Relaxed point defects in KAg6Se4 (I4/mmm)

Each is one defect in a periodic cell, named by the atoms that it adds and removes. Nearby atoms may have rearranged, and its site needn't be the most stable one. Unless it was free, the lattice is the bulk crystal's, which may come from another functional.

One Ag vacancy (Ag29K5Se20), relaxed in r2SCAN:
54
Lattice="8.6252 -4.3126 0 -4.3126 -8.6252 0 10.7815 -19.4067 -13.8086" pbc="T T T"
K 15.099 -28.022 -13.799
K 10.785 -23.722 -13.806
K 15.08 -23.711 -13.797
K 10.786 -19.422 -13.807
Se 8.606 -25.912 -11.993
Se 8.621 -21.561 -11.954
Se 17.268 -21.54 -11.987
Se 13.001 -25.856 -11.937
Se 12.871 -21.581 -11.932
Ag 10.791 -25.92 -10.494
Ag 8.668 -23.746 -10.476
Ag 15.082 -21.517 -10.494
Ag 8.577 -19.388 -10.458
Ag 12.931 -23.72 -10.358
Ag 12.921 -19.411 -10.379
Ag 10.784 -17.251 -10.363
Ag 8.643 -15.093 -10.398
Ag 6.505 -21.641 -10.276
Ag 10.74 -21.49 -10.282
Se 10.749 -23.799 -8.571
Se 10.731 -19.354 -8.577
Se 6.489 -19.322 -8.572
Se 10.829 -15.151 -8.575
Se 6.475 -15.092 -8.573
Ag 2.107 -17.27 -6.999
Ag 4.229 -15.05 -6.965
Ag 10.833 -12.916 -7.007
Ag 4.307 -19.406 -6.899
Ag 8.716 -15.142 -6.948
Ag 8.676 -19.31 -6.847
Ag 6.45 -17.197 -6.808
Ag 12.881 -15.182 -6.839
Ag 6.492 -12.988 -6.808
Se 4.234 -17.226 -5.231
Se 8.676 -17.199 -5.224
Se 4.258 -12.996 -5.234
Se 8.709 -12.96 -5.23
Se 4.311 -8.617 -5.236
Ag 6.545 -17.206 -3.509
Ag 6.395 -12.977 -3.526
Ag 2.158 -12.936 -3.434
Ag 4.315 -10.798 -3.45
Ag 8.628 -10.775 -3.437
Ag 4.31 -6.447 -3.423
Ag 4.293 -15.139 -3.341
Ag 0.022 -10.732 -3.332
Ag 2.204 -8.605 -3.309
Ag 6.424 -8.631 -3.307
Se 6.479 -10.843 -1.879
Se 2.141 -6.402 -1.862
Se -2.156 -10.774 -1.84
Se 2.197 -10.794 -1.824
Se 6.439 -6.448 -1.815
K 0 -8.618 -0.015
